Relaxed structures from a DFT study of these cases:
- an O vacancy with added NH near the interface of amorphous HfO2 on amorphous In3GaZn2O8
- an O vacancy near the interface of amorphous HfO2 on amorphous In3GaZn2O8

They can include metastable forms and reference structures, such as a clean host or a free molecule. Learned potentials proposed many of the starting structures, and made any amorphous part.

A periodic cell (Ga10HHf40In30NO159Zn20, charge +3, net moment 1 μB), relaxed in HSE06:
261
Lattice="11 0 0 0 11 0 0 0 26.6804" pbc="T T T"
O 4.324 5.824 0.325
In 1.714 9.296 0.288
O 5.064 0.053 0.531
O 3.477 8.331 0.719
Ga 0.836 4.12 0.756
O 10.503 5.429 0.899
In 9.653 1.86 0.975
Zn 5.069 1.927 1.086
O 0.405 7.828 1.129
O 7.013 5.358 1.428
Zn 6.909 7.456 1.429
O 7.437 9.69 1.466
O 8.865 7.392 1.588
In 9.623 9.431 1.81
O 0.592 2.637 1.91
O 0.708 10.252 1.925
In 1.891 0.987 1.971
O 1.935 5.096 1.984
In 4.838 9.559 1.978
In 3.663 6.555 2.119
Zn 7.222 0.446 2.267
In 8.886 5.301 2.328
O 3.556 2.205 2.397
Zn 5.941 4.16 2.443
Ga 0.734 6.499 2.405
O 9.239 0.438 2.489
O 6.42 2.308 2.523
O 9.155 3.241 2.756
O 5.375 7.665 2.762
O 3.117 10.456 2.952
Zn 3.018 3.846 3.283
O 2.123 7.388 3.275
O 4.602 5.065 3.448
O 5.789 10.74 3.534
O 10.503 5.959 3.652
In 1.55 9.279 3.724
Zn 4.266 0.927 3.787
O 10.275 9.124 3.908
Zn 7.769 2.441 3.958
In 10.98 3.435 3.975
O 7.897 5.643 4.23
O 0.65 1.344 4.285
In 9.957 0.152 4.526
In 5.776 6.589 4.645
In 9.24 7.401 4.656
O 1.846 3.958 4.796
O 8.021 0.687 4.947
O 7.281 8.098 4.876
In 6.645 9.947 5.286
O 3.493 1.439 5.428
O 9.771 3.669 5.631
O 7.054 3.087 5.672
O 3.852 6.894 5.716
Ga 8.067 4.656 5.83
O 1.859 9.217 5.784
In 1.534 1.316 6.196
In 2.616 5.251 6.221
O 6.301 5.497 6.331
O 4.731 9.761 6.271
O 10.707 0.062 6.531
Ga 3.403 8.475 6.503
O 9.881 7.926 6.554
Ga 4.261 0.478 6.79
Zn 5.481 3.582 6.816
In 7.614 1.418 6.938
Zn 0.296 9.181 6.944
O 7.428 10.353 7.185
O 5.564 1.576 7.415
O 0.962 5.485 7.409
O 3.835 4.241 7.505
O 8.771 5.305 7.453
In 10.509 3.952 7.636
O 2.735 0.435 7.794
O 0.831 2.296 7.936
Ga 9.087 7.055 7.912
O 9.062 2.28 8.084
Zn 6.411 6.011 8.145
O 3.008 8.178 8.327
In 10.352 0.568 8.557
O 7.493 7.561 8.733
O 6.363 4.058 8.796
O 0.552 9.722 8.872
Zn 1.222 6.438 9.022
In 7.014 9.688 9.06
O 10.305 6.987 9.297
In 2.66 10.038 9.334
Zn 5.388 1.244 9.417
Zn 2.107 2.071 9.391
In 4.388 4.396 9.549
O 4.891 10.318 9.583
O 7.267 1.104 9.687
In 8.026 3.32 9.707
O 9.096 9.957 9.694
O 10.022 4.201 9.815
O 5.304 6.373 9.849
O 4.003 2.427 9.917
O 2.673 5.52 10.108
In 3.578 7.405 10.237
Ga 10.557 8.74 10.245
O 10.414 1.187 10.521
O 2.32 0.472 10.742
O 1.311 7.721 10.664
Ga 9.783 5.878 10.822
In 7.009 7.09 10.962
O 8.004 5.265 11.147
O 6.614 9.091 11.109
In 8.534 0.435 11.174
O 1.662 2.958 11.186
O 9.167 7.638 11.402
In 10.616 3.027 11.614
O 3.522 8.958 11.579
Ga 5.079 10.039 11.579
O 8.481 2.617 11.69
Zn 0.763 0.369 11.84
In 3.575 1.913 11.95
In 2.094 4.799 12.024
O 10.987 9.59 12.024
O 10.932 5.184 12.148
O 5.351 0.795 12.182
O 4.118 4.051 12.184
H 7.805 2.589 12.438
In 1.615 8.216 12.674
O 6.049 6.454 12.889
O 8.133 10.725 13.031
O 10.863 1.53 13.15
Zn 7.702 4.988 13.06
In 9.361 8.803 13.125
Ga 4.643 5.344 13.345
O 2.947 6.421 13.278
O 2.658 0.994 13.607
O 6.855 2.445 13.561
O 5.259 9.823 13.641
O 10.951 7.41 13.79
N 6.549 3.67 13.942
O 1.336 3.926 13.908
Zn 6.057 8.076 14.014
Hf 6.466 0.441 14.183
O 9.16 4.812 14.346
Zn 3.426 10.31 14.293
Hf 0.058 5.52 14.369
O 7.944 8.12 14.351
O 2.298 8.691 14.622
Zn 9.774 0.862 14.684
Hf 1.247 2.048 14.693
O 4.438 5.238 15.194
O 0.466 0.037 15.43
O 8.114 0.442 15.43
O 5.086 2.026 15.549
Zn 8.477 6.811 15.547
Hf 3.164 7.014 15.46
O 10.438 2.63 15.567
O 4.972 7.927 15.669
O 1.551 5.842 15.881
Hf 5.806 3.884 16.011
O 7.198 5.405 16.211
O 3.071 10.591 16.233
O 5.88 10.711 16.166
O 2.449 2.415 16.299
O 10.087 5.969 16.275
Hf 9.182 3.968 16.407
O 7.519 2.787 16.456
Hf 1.268 9.748 16.686
Hf 4.288 0.913 16.978
O 7.611 7.805 17.136
Hf 5.832 8.902 17.196
Hf 7.809 0.919 17.34
O 2.475 7.848 17.297
O 10.771 8.3 17.388
O 0.017 4.109 17.67
Hf 0.649 6.431 17.664
O 9.463 10.649 17.723
Hf 1.855 3.33 17.934
O 5.605 4.354 18.106
Hf 7.03 6.006 18.182
O 9.262 2.041 18.302
O 8.527 4.649 18.262
O 5.974 1.273 18.371
O 5.293 7.353 18.442
Hf 9.018 8.775 18.404
O 4.48 9.958 18.45
O 7.207 9.964 18.528
O 1.303 10.689 18.458
O 3.478 2.067 18.615
O 2.152 5.179 18.709
O 0.944 2.075 19.165
Hf 10.473 0.553 19.277
Hf 3.592 8.168 19.418
Hf 9.957 3.682 19.486
O 10.661 5.955 19.505
O 8.23 7.133 19.494
Hf 5.273 2.93 19.567
O 1.526 7.759 19.778
O 10.007 9.46 20.036
Hf 5.909 10.652 20.037
Hf 2.51 0.745 20.078
O 6.929 2.758 20.501
Hf 1.505 5.805 20.65
O 3.635 6.566 20.644
O 4.581 1.105 20.688
O 9.852 1.948 20.741
O 2.74 9.783 20.727
O 8.716 4.579 20.773
O 5.057 9.037 20.881
O 0.676 0.209 21.008
O 0.481 4.011 20.991
O 4.39 3.802 21.144
Hf 9.279 6.423 21.135
Hf 0.726 9.107 21.226
O 7.345 10.714 21.349
O 2.345 1.984 21.686
O 0.103 7.026 21.89
Hf 0.348 2.182 22.102
Hf 7.516 3.66 22.147
O 8.072 7.696 22.12
O 6.385 5.357 22.349
Hf 4.357 5.598 22.312
O 2.23 5.681 22.536
Hf 3.904 9.213 22.624
Hf 4.176 2.211 22.695
Hf 8.239 9.614 22.67
O 1.983 8.611 22.823
O 10.249 9.463 22.81
O 4.236 0.108 23.109
O 8.787 5.375 23.102
O 6.213 2.436 23.255
O 8.925 2.673 23.32
O 4.802 7.461 23.272
O 4.027 4.09 23.639
O 0.624 0.73 23.728
O 0.456 3.301 23.812
Hf 7.249 6.693 23.825
Hf 1.333 6.923 23.841
O 7.283 8.745 24.248
O 8.64 10.984 24.253
O 3.23 1.876 24.565
Hf 9.746 4.245 24.575
Hf 7.551 1.754 24.711
Hf 10.528 10.3 24.712
O 3.753 9.268 24.84
O 6.148 0.263 24.947
O 10.914 5.968 24.9
O 5.734 5.855 24.98
O 2.82 6.354 25.014
O 0.607 8.555 25.248
Hf 4.142 0.171 25.288
Hf 1.188 1.944 25.28
O 8.038 3.579 25.488
O 8.391 6.36 25.493
Hf 3.855 4.384 25.619
Hf 4.477 7.455 25.618
Hf 7.304 9.943 26.084
O 10.869 0.614 26.208
O 10.601 3.154 26.201
O 9.309 9.206 26.219
O 2.165 3.566 26.281
Zn 6.76 4.762 26.3
O 5.281 3.233 26.386
Hf 10.022 7.166 26.374
O 2.393 0.349 26.517
O 6.064 8.336 26.529
O 7.963 1.016 26.646

A periodic cell (Ga10HHf40In30NO159Zn20, charge +3, net moment 1 μB), relaxed in HSE06:
261
Lattice="11 0 0 0 11 0 0 0 26.6804" pbc="T T T"
O 4.329 5.829 0.324
In 1.716 9.299 0.287
O 5.064 0.052 0.531
O 3.481 8.336 0.719
Ga 0.836 4.121 0.753
O 10.503 5.43 0.894
In 9.651 1.861 0.971
Zn 5.068 1.924 1.09
O 0.41 7.827 1.123
O 7.017 5.358 1.424
Zn 6.911 7.456 1.427
O 7.437 9.694 1.465
O 8.868 7.395 1.585
In 9.627 9.433 1.806
O 0.593 2.639 1.908
O 0.711 10.25 1.926
In 1.889 0.987 1.983
O 1.939 5.099 1.977
In 4.838 9.562 1.983
In 3.667 6.559 2.116
Zn 7.22 0.44 2.282
In 8.89 5.302 2.326
O 3.558 2.201 2.408
Zn 5.944 4.161 2.441
Ga 0.739 6.501 2.402
O 9.24 0.441 2.487
O 6.425 2.306 2.52
O 9.159 3.242 2.756
O 5.379 7.668 2.761
O 3.117 10.454 2.961
Zn 3.022 3.851 3.277
O 2.127 7.388 3.276
O 4.606 5.069 3.445
O 5.786 10.738 3.548
O 10.507 5.964 3.647
In 1.554 9.276 3.734
Zn 4.261 0.923 3.803
O 10.28 9.127 3.904
Zn 7.772 2.442 3.953
In 10.988 3.433 3.973
O 7.904 5.65 4.226
O 0.665 1.34 4.279
In 9.962 0.156 4.52
In 5.777 6.593 4.646
In 9.239 7.406 4.647
O 1.852 3.965 4.789
O 8.022 0.681 4.946
O 7.28 8.104 4.884
In 6.641 9.949 5.307
O 3.5 1.42 5.453
O 9.788 3.679 5.631
O 7.063 3.092 5.664
O 3.856 6.899 5.729
Ga 8.081 4.66 5.825
O 1.862 9.217 5.798
In 1.54 1.298 6.202
In 2.618 5.254 6.216
O 6.311 5.497 6.324
O 4.735 9.751 6.31
O 10.706 0.074 6.525
O 9.884 7.934 6.54
Ga 3.399 8.47 6.534
Ga 4.268 0.472 6.826
Zn 5.497 3.588 6.823
In 7.623 1.43 6.927
Zn 0.286 9.196 6.943
O 7.417 10.372 7.21
O 5.578 1.579 7.428
O 8.787 5.308 7.446
O 0.993 5.497 7.438
O 3.832 4.227 7.491
In 10.53 3.97 7.642
O 2.736 0.418 7.821
O 0.84 2.3 7.933
Ga 9.105 7.056 7.903
O 9.072 2.288 8.068
Zn 6.423 6.024 8.134
O 2.989 8.151 8.364
In 10.352 0.597 8.56
O 7.516 7.557 8.727
O 6.369 4.079 8.792
O 0.525 9.748 8.867
Zn 1.29 6.526 9.013
In 7.009 9.633 9.061
O 10.341 7.006 9.271
Zn 5.411 1.254 9.431
Zn 2.127 2.071 9.372
In 2.637 10.011 9.365
In 4.38 4.412 9.521
O 4.917 10.329 9.598
In 8.04 3.334 9.706
O 9.066 10.005 9.684
O 7.277 1.261 9.787
O 10.027 4.205 9.817
O 5.313 6.391 9.8
O 4.01 2.437 9.911
O 2.698 5.554 10.165
Ga 10.531 8.765 10.241
In 3.62 7.415 10.323
O 10.395 1.233 10.532
O 2.291 0.478 10.734
O 1.308 7.804 10.672
Ga 9.818 5.909 10.787
In 6.975 7.066 11.016
O 8.026 5.292 11.141
O 6.627 9.085 11.12
In 8.546 0.458 11.185
O 1.693 2.981 11.181
O 9.168 7.661 11.357
In 10.668 3.052 11.641
O 3.524 8.984 11.618
Ga 5.095 10.038 11.597
Zn 0.745 0.374 11.849
O 8.505 2.753 11.787
In 3.548 1.885 11.935
O 10.909 9.628 12.019
In 2.14 4.799 12.079
O 10.931 5.213 12.142
O 5.341 0.8 12.201
O 4.12 4.001 12.214
H 7.774 2.535 12.444
O 5.718 6.569 12.73
In 1.469 8.238 12.722
Zn 8.119 4.675 12.952
O 8.103 10.755 13.034
In 9.249 8.822 13.101
O 10.844 1.522 13.164
Ga 5.035 5.02 13.37
O 6.75 2.498 13.502
O 2.357 6.395 13.461
O 2.643 0.959 13.595
O 5.249 9.83 13.659
N 6.594 3.749 13.872
O 1.295 3.852 13.916
O 10.784 7.497 13.869
Zn 5.947 8.027 14.004
Hf 6.395 0.463 14.211
O 7.837 7.99 14.25
Zn 3.401 10.277 14.286
O 9.349 4.675 14.372
Hf 0.192 5.599 14.369
Zn 9.769 0.8 14.702
Hf 1.238 2.002 14.706
O 2.258 8.7 14.661
O 4.46 5.207 15.126
O 8.072 0.452 15.421
Hf 3.128 6.948 15.408
O 0.455 10.96 15.394
O 5.139 2.038 15.512
Zn 8.527 6.837 15.527
O 10.473 2.495 15.681
O 4.913 7.905 15.678
O 1.595 5.736 15.983
Hf 5.861 3.902 16.056
O 7.209 5.428 16.173
O 3.069 10.605 16.233
O 5.834 10.709 16.154
O 2.505 2.389 16.289
O 10.127 5.985 16.256
O 7.562 2.81 16.421
Hf 9.272 3.95 16.397
Hf 1.286 9.709 16.662
Hf 4.263 0.955 16.946
O 7.615 7.824 17.107
Hf 5.805 8.902 17.175
Hf 7.808 0.937 17.339
O 2.448 7.817 17.278
O 10.76 8.302 17.401
O 0.019 4.117 17.686
Hf 0.659 6.446 17.699
O 9.454 10.668 17.709
Hf 1.858 3.337 17.906
O 5.619 4.356 18.084
O 8.543 4.665 18.232
Hf 7.064 6.032 18.16
O 5.964 1.296 18.339
O 9.243 2.05 18.321
O 5.306 7.352 18.442
Hf 9.012 8.797 18.393
O 1.303 10.689 18.445
O 4.471 9.945 18.45
O 7.193 9.979 18.504
O 3.475 2.083 18.613
O 2.161 5.151 18.747
O 0.947 2.085 19.147
Hf 10.48 0.56 19.261
Hf 3.598 8.159 19.419
Hf 9.953 3.687 19.493
O 10.663 5.945 19.519
O 8.244 7.146 19.479
Hf 5.266 2.93 19.569
O 1.525 7.743 19.765
O 10.007 9.472 20.025
Hf 5.901 10.647 20.021
Hf 2.506 0.74 20.057
O 6.923 2.75 20.496
O 4.582 1.107 20.671
O 9.858 1.948 20.741
Hf 1.507 5.791 20.663
O 3.638 6.57 20.658
O 2.737 9.776 20.717
O 8.689 4.59 20.752
O 5.056 9.034 20.878
O 0.68 0.21 20.996
O 0.464 4.011 21.011
O 4.394 3.806 21.147
Hf 9.28 6.424 21.136
Hf 0.725 9.107 21.214
O 7.338 10.706 21.334
O 2.348 1.983 21.673
O 0.103 7.028 21.892
Hf 0.352 2.176 22.1
Hf 7.513 3.658 22.141
O 8.069 7.697 22.111
Hf 4.361 5.599 22.323
O 6.387 5.356 22.353
O 2.232 5.677 22.547
Hf 3.902 9.214 22.619
Hf 4.172 2.209 22.692
Hf 8.237 9.617 22.661
O 1.98 8.613 22.816
O 10.248 9.466 22.799
O 4.237 0.108 23.102
O 8.794 5.377 23.091
O 6.211 2.434 23.248
O 8.922 2.675 23.313
O 4.803 7.465 23.274
O 4.028 4.086 23.642
O 0.628 0.725 23.726
O 0.455 3.295 23.814
Hf 7.253 6.695 23.823
Hf 1.334 6.928 23.843
O 7.288 8.746 24.243
O 8.64 10.986 24.243
O 3.227 1.87 24.561
Hf 9.748 4.245 24.57
Hf 7.55 1.754 24.704
Hf 10.527 10.299 24.705
O 3.75 9.27 24.838
O 6.147 0.263 24.945
O 10.916 5.967 24.897
O 5.735 5.857 24.976
O 2.822 6.358 25.016
O 0.607 8.556 25.244
Hf 4.141 0.171 25.287
Hf 1.188 1.941 25.28
O 8.036 3.58 25.48
O 8.395 6.358 25.487
Hf 3.854 4.388 25.621
Hf 4.48 7.458 25.617
Hf 7.306 9.945 26.082
O 10.868 0.61 26.204
O 10.599 3.154 26.2
O 9.309 9.207 26.215
O 2.164 3.565 26.278
Zn 6.76 4.761 26.297
O 5.277 3.235 26.392
Hf 10.024 7.166 26.371
O 2.395 0.352 26.52
O 6.069 8.336 26.524
O 7.966 1.016 26.637

A periodic cell (Ga10HHf40In30NO159Zn20, charge +2), relaxed in HSE06:
261
Lattice="11 0 0 0 11 0 0 0 26.6804" pbc="T T T"
O 4.335 5.826 0.317
In 1.72 9.297 0.287
O 5.068 0.05 0.53
O 3.487 8.335 0.713
Ga 0.84 4.117 0.753
O 10.506 5.427 0.895
In 9.654 1.858 0.974
Zn 5.08 1.921 1.097
O 0.414 7.824 1.12
O 7.025 5.353 1.425
Zn 6.914 7.451 1.425
O 7.439 9.697 1.467
O 8.87 7.395 1.581
In 9.631 9.431 1.809
O 0.601 2.634 1.91
O 0.716 10.246 1.925
In 1.895 0.982 1.985
O 1.944 5.099 1.972
In 4.844 9.561 1.984
In 3.672 6.556 2.11
Zn 7.227 0.433 2.313
In 8.898 5.3 2.332
O 3.567 2.193 2.416
Ga 0.744 6.501 2.402
O 9.245 0.438 2.494
O 6.439 2.304 2.526
Zn 5.96 4.159 2.454
O 9.166 3.238 2.76
O 5.382 7.664 2.757
O 3.12 10.447 2.961
Zn 3.03 3.849 3.276
O 2.134 7.391 3.265
O 4.612 5.068 3.44
O 10.507 5.976 3.647
O 5.786 10.732 3.56
In 1.556 9.273 3.744
Zn 4.256 0.912 3.821
O 10.281 9.125 3.903
Zn 7.781 2.443 3.974
In 10.994 3.415 3.985
O 7.903 5.644 4.226
O 0.666 1.326 4.288
In 9.956 0.149 4.536
In 5.771 6.596 4.655
In 9.238 7.405 4.657
O 1.857 3.974 4.778
O 7.277 8.108 4.869
O 8.02 0.682 4.96
In 6.639 9.947 5.33
O 3.488 1.395 5.467
O 9.79 3.675 5.632
O 7.066 3.088 5.682
O 3.851 6.895 5.729
Ga 8.079 4.659 5.831
O 1.858 9.197 5.805
In 1.533 1.271 6.225
In 2.618 5.246 6.228
O 6.312 5.497 6.326
O 4.73 9.731 6.314
O 10.697 0.065 6.535
O 9.878 7.944 6.542
Ga 3.392 8.454 6.563
Ga 4.256 0.447 6.849
Zn 5.501 3.581 6.851
In 7.615 1.429 6.967
Zn 0.288 9.19 6.962
O 7.427 10.365 7.221
O 5.564 1.568 7.426
O 8.794 5.321 7.432
O 0.991 5.507 7.435
O 3.837 4.23 7.5
In 10.53 3.977 7.657
O 2.718 0.366 7.825
O 0.84 2.299 7.932
Ga 9.109 7.063 7.913
O 9.075 2.298 8.085
Zn 6.428 6.021 8.142
O 2.965 8.115 8.386
In 10.33 0.587 8.575
O 7.52 7.559 8.727
O 6.373 4.069 8.803
O 0.514 9.745 8.876
Zn 1.31 6.57 9
In 7.031 9.639 9.09
O 10.355 7.022 9.267
Zn 5.395 1.237 9.445
Zn 2.089 2.066 9.4
In 2.626 9.981 9.403
In 4.372 4.406 9.543
O 4.916 10.304 9.568
O 7.27 1.231 9.742
O 9.064 10.037 9.723
In 8.041 3.345 9.754
O 10.034 4.243 9.801
O 5.31 6.376 9.781
O 3.987 2.425 9.888
O 2.679 5.565 10.164
Ga 10.517 8.777 10.26
In 3.64 7.388 10.392
O 10.416 1.235 10.533
O 2.284 0.479 10.74
O 1.295 7.83 10.703
Ga 9.818 5.926 10.793
In 6.952 7.034 11.052
O 6.607 9.049 11.122
In 8.536 0.559 11.221
O 1.657 2.979 11.194
O 8.037 5.297 11.181
O 9.172 7.678 11.341
In 10.621 3.062 11.636
O 3.501 9.011 11.601
Ga 5.088 10.018 11.572
O 8.478 2.745 11.793
Zn 0.74 0.388 11.859
In 3.555 1.895 11.928
O 10.887 9.651 12.048
O 5.327 0.764 12.133
In 2.12 4.802 12.079
O 4.086 4.014 12.156
O 10.928 5.23 12.152
H 7.23 2.516 12.61
O 5.512 6.639 12.639
In 1.417 8.256 12.753
Zn 8.2 4.483 12.959
O 8.046 10.739 13.013
In 9.198 8.835 13.083
O 10.844 1.53 13.183
O 6.532 2.517 13.345
Ga 5.104 4.977 13.311
O 2.282 6.403 13.48
O 2.661 0.971 13.598
O 5.243 9.846 13.67
O 1.311 3.863 13.935
N 6.575 3.865 13.877
O 10.731 7.524 13.902
Zn 5.895 8.014 13.969
Hf 6.392 0.475 14.183
O 7.788 7.908 14.17
Zn 3.4 10.279 14.282
O 9.421 4.64 14.398
Hf 0.208 5.623 14.378
Zn 9.798 0.809 14.734
Hf 1.255 2.019 14.697
O 2.258 8.703 14.677
O 4.455 5.241 15.097
O 8.082 0.459 15.394
Hf 3.151 6.914 15.394
O 0.48 10.951 15.396
O 5.169 2.037 15.483
Zn 8.541 6.844 15.494
O 10.514 2.477 15.727
O 4.91 7.925 15.676
Hf 5.915 3.914 15.953
O 1.609 5.734 16.005
O 7.249 5.447 16.176
O 3.1 10.611 16.236
O 5.867 10.729 16.165
O 2.539 2.391 16.283
O 10.135 6.005 16.272
O 7.59 2.807 16.422
Hf 9.298 3.95 16.396
Hf 1.318 9.701 16.647
Hf 4.282 0.98 16.929
O 7.629 7.848 17.084
Hf 5.815 8.909 17.163
Hf 7.812 0.935 17.319
O 2.481 7.808 17.3
O 10.785 8.313 17.404
O 0.03 4.126 17.696
Hf 0.67 6.455 17.705
O 9.462 10.669 17.691
Hf 1.869 3.341 17.893
O 5.651 4.366 18.067
Hf 7.072 6.019 18.136
O 8.557 4.659 18.239
O 5.973 1.305 18.336
O 9.249 2.041 18.331
O 5.321 7.359 18.436
Hf 9.02 8.798 18.377
O 1.322 10.688 18.441
O 4.481 9.946 18.456
O 7.206 9.985 18.51
O 3.488 2.095 18.609
O 2.173 5.142 18.758
O 0.96 2.086 19.137
Hf 10.493 0.556 19.246
Hf 3.603 8.156 19.391
Hf 5.285 2.951 19.537
Hf 9.96 3.679 19.49
O 10.674 5.944 19.525
O 8.26 7.148 19.464
O 1.526 7.739 19.764
Hf 2.521 0.737 20.04
O 10.015 9.477 20.017
Hf 5.91 10.651 20.016
O 6.93 2.76 20.492
O 4.59 1.109 20.666
O 9.873 1.94 20.741
Hf 1.514 5.788 20.66
O 3.644 6.577 20.653
O 2.748 9.77 20.71
O 8.71 4.587 20.764
O 5.072 9.039 20.88
O 0.696 0.209 20.989
O 0.477 4.005 21.013
O 4.407 3.809 21.135
Hf 9.286 6.428 21.12
Hf 0.734 9.108 21.204
O 7.342 10.715 21.341
O 2.36 1.98 21.664
O 0.106 7.028 21.895
Hf 0.368 2.172 22.09
Hf 7.516 3.66 22.137
O 8.074 7.698 22.107
O 6.394 5.359 22.348
Hf 4.367 5.597 22.308
O 2.24 5.677 22.545
Hf 3.912 9.212 22.603
Hf 4.182 2.207 22.674
Hf 8.243 9.618 22.656
O 1.987 8.613 22.811
O 10.254 9.469 22.795
O 4.244 0.106 23.097
O 8.796 5.378 23.099
O 6.217 2.434 23.248
O 8.923 2.675 23.314
O 4.809 7.463 23.273
O 4.035 4.085 23.633
O 0.639 0.721 23.725
O 0.458 3.289 23.812
Hf 7.258 6.696 23.819
Hf 1.337 6.93 23.835
O 7.295 8.748 24.241
O 8.646 10.987 24.241
O 3.233 1.87 24.553
Hf 9.753 4.242 24.566
Hf 7.557 1.755 24.702
Hf 10.533 10.299 24.701
O 3.758 9.27 24.834
O 6.153 0.263 24.945
O 10.92 5.967 24.896
O 5.742 5.854 24.973
O 2.825 6.359 25.014
O 0.611 8.557 25.241
Hf 4.147 0.172 25.281
Hf 1.194 1.939 25.278
O 8.044 3.58 25.484
O 8.395 6.364 25.489
Hf 3.861 4.385 25.612
Hf 4.485 7.458 25.608
Hf 7.31 9.947 26.084
O 10.873 0.61 26.202
O 10.605 3.152 26.201
O 9.314 9.208 26.216
O 2.171 3.565 26.275
Zn 6.764 4.76 26.297
O 5.279 3.23 26.392
Hf 10.027 7.165 26.37
O 2.401 0.351 26.518
O 6.075 8.334 26.523
O 7.975 1.015 26.633
